Relaxed structures: Pnnm RuP2(010) on I-42d CuInSe2(103)

4 cells of RuP2(010) on 1 of CuInSe2(103), with [001] along [010]; the film is strained by +2.3% and +0.1% in the plane and −0.4% along its normal. The learned potential PET-MAD placed the film on the substrate, for up to three pairs of terminations. DFT then relaxed up to 6 Å on each side of the interface, with the rest of the substrate held and the rest of the film rigid, and the same atoms of each slab alone.

The interface (14 Cu, 14 In, 64 P, 32 Ru and 28 Se atoms), relaxed in r2SCAN+rVV10:
152
Lattice="5.7861 0 0 -2.893 10.4423 0 0 0 60.48" pbc="T T F"
Se 1.65 6.345 7.664
Se 1.608 2.144 8.487
In 0.486 4.49 8.723
Se -1.49 8.426 9.391
In 0.384 0.287 9.716
Cu 2.697 6.506 9.762
Se 4.181 4.542 10.281
Cu 2.765 2.543 10.562
Se 4.184 0.664 11.272
In -0.015 8.8 11.48
Se 1.637 6.852 11.927
In -0.037 4.88 12.333
Se 1.446 2.746 12.607
Cu -0.003 0.86 13.083
Se -1.621 9.291 13.526
Cu 2.893 7.282 13.929
Se -1.446 5.418 14.428
In 2.893 3.263 14.733
Se 4.514 1.254 15.135
In 0 9.687 15.537
Se 1.446 7.532 15.842
Cu 0 5.668 16.342
Se 1.272 3.658 16.744
Cu 0 1.649 17.146
Se -1.446 10.227 17.645
In 2.893 8.072 17.95
Se -1.272 6.063 18.352
In 2.893 4.053 18.755
Se 4.34 1.898 19.06
Cu 2.893 0.034 19.559
Se 1.272 8.467 19.961
Cu 0 6.458 20.363
Se 1.446 4.593 20.863
In 0 2.439 21.168
Se 1.621 0.429 21.57
In 2.893 8.862 21.972
Se -1.446 6.707 22.277
Cu 2.893 4.843 22.776
Se 4.165 2.834 23.179
Cu 2.893 0.824 23.581
Se 1.446 9.402 24.08
In 0 7.248 24.385
Se 1.644 5.262 24.798
In 0.038 3.247 25.147
Se 1.402 1.053 25.405
Cu 3.046 9.495 25.871
Se -1.502 7.597 26.561
Cu 2.917 5.654 26.8
Se 4.342 3.781 27.214
In 2.944 1.581 27.429
Se 1.466 9.884 27.631
Se 1.674 5.997 28.897
In -0.186 8.013 28.959
Cu -0.179 4.433 29.198
Se 1.32 2.346 29.317
Cu 5.595 0.417 29.377
P 4.045 4.848 30.857
P 1.229 10.188 31.041
P 1.172 4.94 31.071
P -1.86 10.123 31.06
Ru 2.518 3.165 31.705
Ru -0.324 8.466 31.675
Ru -0.319 3.165 31.764
Ru 2.58 8.377 31.834
P -1.721 6.591 32.334
P 1.08 6.688 32.424
P 1.111 1.4 32.472
P 4.023 1.421 32.464
P 2.583 3.982 33.838
P -0.336 3.971 33.862
P -0.318 9.215 33.863
P 2.573 9.191 33.9
Ru 1.133 0.515 34.623
Ru 4.011 0.526 34.625
Ru 1.114 5.726 34.573
Ru 4.016 5.731 34.581
P -0.322 2.257 35.346
P 2.57 2.27 35.339
P -0.329 7.484 35.327
P 2.571 7.462 35.343
P 1.122 4.882 36.792
P 4.015 4.882 36.792
P -1.771 10.104 36.792
P 1.122 10.104 36.792
Ru -0.325 3.127 37.529
Ru 2.568 3.127 37.529
Ru -0.325 8.349 37.529
Ru 2.568 8.349 37.529
P 1.125 1.369 38.264
P 4.018 1.369 38.264
P -1.768 6.59 38.264
P 1.125 6.59 38.264
P -0.321 3.978 39.725
P 2.571 3.978 39.725
P -0.322 9.2 39.725
P 2.571 9.2 39.725
Ru 1.125 0.513 40.462
Ru 4.018 0.513 40.462
Ru 1.125 5.734 40.462
Ru 4.018 5.734 40.462
P -0.324 2.271 41.197
P 2.569 2.271 41.197
P -0.324 7.492 41.197
P 2.569 7.492 41.197
P 1.122 4.882 42.659
P 4.015 4.882 42.659
P -1.771 10.104 42.659
P 1.122 10.104 42.659
Ru -0.325 3.127 43.395
Ru 2.568 3.127 43.395
Ru -0.325 8.349 43.395
Ru 2.568 8.349 43.395
P 1.125 1.369 44.13
P 4.018 1.369 44.13
P -1.768 6.59 44.13
P 1.125 6.59 44.13
P -0.321 3.978 45.592
P 2.571 3.978 45.592
P -0.322 9.2 45.592
P 2.571 9.2 45.592
Ru 1.125 0.513 46.328
Ru 4.018 0.513 46.328
Ru 1.125 5.734 46.328
Ru 4.018 5.734 46.328
P -0.324 2.271 47.063
P 2.569 2.271 47.063
P -0.324 7.492 47.063
P 2.569 7.492 47.063
P 1.127 4.867 48.526
P 4.019 4.867 48.526
P -1.767 10.088 48.526
P 1.126 10.088 48.526
Ru -0.322 3.126 49.24
Ru 2.571 3.126 49.24
Ru -0.322 8.347 49.24
Ru 2.571 8.347 49.24
P 1.127 1.373 49.988
P 4.02 1.373 49.988
P -1.766 6.594 49.988
P 1.127 6.594 49.988
P -0.326 4.011 51.454
P 2.567 4.011 51.454
P -0.326 9.232 51.454
P 2.567 9.232 51.454
Ru 1.122 0.561 52.08
Ru 4.015 0.561 52.08
Ru 1.122 5.782 52.08
Ru 4.015 5.782 52.08
P -0.333 2.271 52.857
P 2.56 2.271 52.857
P -0.333 7.492 52.857
P 2.56 7.492 52.857

The strained slab of Pnnm RuP2(010) alone (64 P and 32 Ru atoms), relaxed in r2SCAN+rVV10:
96
Lattice="5.7861 0 0 -2.893 10.4423 0 0 0 35.84" pbc="T T F"
P 1.115 4.891 6.912
P 4.008 4.891 6.912
P -1.778 10.112 6.913
P 1.115 10.112 6.912
Ru -0.332 3.204 7.786
Ru 2.561 3.204 7.786
Ru -0.332 8.425 7.786
Ru 2.561 8.425 7.786
P 1.115 1.376 8.374
P 4.008 1.376 8.374
P -1.778 6.597 8.374
P 1.115 6.597 8.374
P -0.332 3.984 9.85
P 2.561 3.984 9.85
P -0.332 9.205 9.85
P 2.561 9.205 9.85
Ru 1.115 0.515 10.591
Ru 4.008 0.515 10.591
Ru 1.115 5.737 10.591
Ru 4.008 5.737 10.591
P -0.331 2.257 11.319
P 2.562 2.257 11.319
P -0.332 7.478 11.319
P 2.562 7.478 11.319
P 1.115 4.888 12.778
P 4.008 4.888 12.778
P -1.778 10.109 12.778
P 1.115 10.109 12.778
Ru -0.331 3.133 13.515
Ru 2.562 3.133 13.515
Ru -0.331 8.354 13.515
Ru 2.562 8.354 13.515
P 1.118 1.374 14.249
P 4.011 1.374 14.249
P -1.775 6.595 14.249
P 1.118 6.595 14.249
P -0.328 3.984 15.711
P 2.565 3.984 15.711
P -0.328 9.205 15.711
P 2.565 9.205 15.711
Ru 1.119 0.518 16.448
Ru 4.012 0.518 16.448
Ru 1.119 5.739 16.448
Ru 4.012 5.739 16.448
P -0.331 2.276 17.182
P 2.562 2.276 17.182
P -0.331 7.497 17.182
P 2.562 7.497 17.182
P 1.115 4.888 18.644
P 4.008 4.888 18.644
P -1.778 10.109 18.644
P 1.115 10.109 18.644
Ru -0.331 3.133 19.381
Ru 2.562 3.133 19.381
Ru -0.331 8.354 19.381
Ru 2.562 8.354 19.381
P 1.118 1.374 20.116
P 4.011 1.374 20.116
P -1.775 6.595 20.116
P 1.118 6.595 20.116
P -0.328 3.984 21.577
P 2.565 3.984 21.577
P -0.328 9.205 21.577
P 2.565 9.205 21.577
Ru 1.119 0.518 22.314
Ru 4.012 0.518 22.314
Ru 1.119 5.739 22.314
Ru 4.012 5.739 22.314
P -0.331 2.276 23.049
P 2.562 2.276 23.049
P -0.331 7.497 23.049
P 2.562 7.497 23.049
P 1.12 4.872 24.511
P 4.013 4.872 24.511
P -1.773 10.093 24.511
P 1.12 10.093 24.511
Ru -0.328 3.131 25.226
Ru 2.565 3.131 25.226
Ru -0.328 8.352 25.226
Ru 2.565 8.352 25.226
P 1.121 1.378 25.974
P 4.014 1.378 25.974
P -1.772 6.599 25.974
P 1.121 6.599 25.974
P -0.333 4.016 27.439
P 2.56 4.016 27.439
P -0.333 9.237 27.439
P 2.56 9.237 27.439
Ru 1.115 0.567 28.066
Ru 4.008 0.567 28.066
Ru 1.115 5.788 28.066
Ru 4.008 5.788 28.066
P -0.339 2.276 28.843
P 2.554 2.276 28.843
P -0.339 7.497 28.843
P 2.554 7.497 28.843

The interface (14 Cu, 14 In, 64 P, 32 Ru and 28 Se atoms), relaxed in r2SCAN+rVV10:
152
Lattice="5.7861 0 0 -2.893 10.4423 0 0 0 60.48" pbc="T T F"
Se 4.511 4.413 7.562
Se 4.524 0.731 8.358
Cu 2.993 5.796 8.427
Cu 3.323 2.751 8.773
In 0.45 9.316 9.502
Se 1.503 6.925 9.679
In -0.106 4.821 9.8
Se 1.427 2.701 10.205
Cu 5.545 0.83 10.511
Se -1.619 9.345 11.07
Cu 2.996 7.281 11.562
Se -1.421 5.368 12.014
In 2.863 3.25 12.299
Se 4.518 1.246 12.684
In 0 9.687 13.12
Se 1.446 7.532 13.425
Cu 0 5.668 13.925
Se 1.272 3.658 14.327
Cu 0 1.649 14.729
Se -1.446 10.227 15.228
In 2.893 8.072 15.533
Se -1.272 6.063 15.935
In 2.893 4.053 16.337
Se 4.34 1.898 16.643
Cu 2.893 0.034 17.142
Se 1.272 8.467 17.544
Cu 0 6.458 17.946
Se 1.446 4.593 18.446
In 0 2.439 18.751
Se 1.621 0.429 19.153
In 2.893 8.862 19.555
Se -1.446 6.707 19.86
Cu 2.893 4.843 20.359
Se 4.165 2.834 20.762
Cu 2.893 0.824 21.164
Se 1.446 9.402 21.663
In 0 7.248 21.968
Se 1.621 5.238 22.37
In 0 3.229 22.772
Se 1.446 1.074 23.077
Cu 2.893 9.652 23.577
Se -1.621 7.643 23.979
Cu 2.833 5.658 24.44
Se 4.37 3.84 24.91
In 2.961 1.659 25.082
Se 1.573 10.026 25.536
In -0.018 7.995 26.015
Se 1.499 5.915 26.466
Se 1.176 2.041 26.938
Cu -0.065 4.145 26.937
Cu -2.758 10.377 27.374
Se -1.355 8.623 28.104
In 2.936 6.505 28.636
In 2.954 2.031 28.758
Se 4.361 4.28 28.975
Se 4.779 0.241 29.489
P -0.347 7.15 30.933
P 2.424 7.162 31.091
P -0.475 1.845 31.23
P 2.382 2.01 31.188
Ru 0.907 3.665 31.83
Ru 3.981 3.667 31.783
Ru -1.825 8.865 31.82
Ru 1.031 8.948 31.801
P 2.459 0.221 32.488
P 2.445 5.406 32.475
P -0.433 5.523 32.454
P 5.395 0.152 32.596
P 1 2.9 33.942
P 3.917 2.905 33.932
P -1.858 8.103 33.926
P 1.004 8.115 33.919
Ru 2.46 6.363 34.644
Ru 2.465 1.149 34.657
Ru 5.369 1.125 34.683
Ru -0.434 6.362 34.658
P 1.009 4.626 35.404
P 3.915 4.619 35.399
P -1.864 9.835 35.406
P 1.008 9.836 35.406
P -0.428 1.991 36.853
P 2.465 1.991 36.853
P -0.428 7.212 36.853
P 2.465 7.212 36.853
Ru 1.018 3.746 37.59
Ru 3.911 3.746 37.59
Ru -1.875 8.967 37.59
Ru 1.018 8.967 37.59
P 2.467 0.283 38.325
P 5.361 0.283 38.325
P -0.426 5.505 38.325
P 2.467 5.505 38.325
P 1.021 2.895 39.786
P 3.914 2.895 39.786
P -1.872 8.116 39.786
P 1.021 8.116 39.786
Ru 2.468 1.14 40.523
Ru 5.361 1.14 40.523
Ru -0.425 6.361 40.523
Ru 2.468 6.361 40.523
P 1.019 4.603 41.257
P 3.912 4.603 41.257
P -1.874 9.824 41.257
P 1.019 9.824 41.257
P -0.428 1.991 42.719
P 2.465 1.991 42.719
P -0.428 7.212 42.719
P 2.465 7.212 42.719
Ru 1.018 3.746 43.456
Ru 3.911 3.746 43.456
Ru -1.875 8.967 43.456
Ru 1.018 8.967 43.456
P 2.467 0.283 44.191
P 5.361 0.283 44.191
P -0.426 5.505 44.191
P 2.467 5.505 44.191
P 1.021 2.895 45.653
P 3.914 2.895 45.653
P -1.872 8.116 45.653
P 1.021 8.116 45.653
Ru 2.468 1.14 46.389
Ru 5.361 1.14 46.389
Ru -0.425 6.361 46.389
Ru 2.468 6.361 46.389
P 1.019 4.603 47.124
P 3.912 4.603 47.124
P -1.874 9.824 47.124
P 1.019 9.824 47.124
P -0.424 2.007 48.587
P 2.469 2.007 48.587
P -0.424 7.228 48.587
P 2.469 7.228 48.587
Ru 1.021 3.748 49.301
Ru 3.914 3.748 49.301
Ru -1.872 8.969 49.301
Ru 1.021 8.969 49.301
P 2.47 0.28 50.049
P 5.363 0.28 50.049
P -0.423 5.501 50.049
P 2.47 5.501 50.049
P 1.017 2.863 51.515
P 3.91 2.863 51.515
P -1.876 8.084 51.515
P 1.017 8.084 51.515
Ru 2.465 1.091 52.141
Ru 5.358 1.091 52.141
Ru -0.428 6.312 52.141
Ru 2.465 6.312 52.141
P 1.01 4.602 52.918
P 3.903 4.602 52.918
P -1.883 9.823 52.918
P 1.01 9.823 52.918
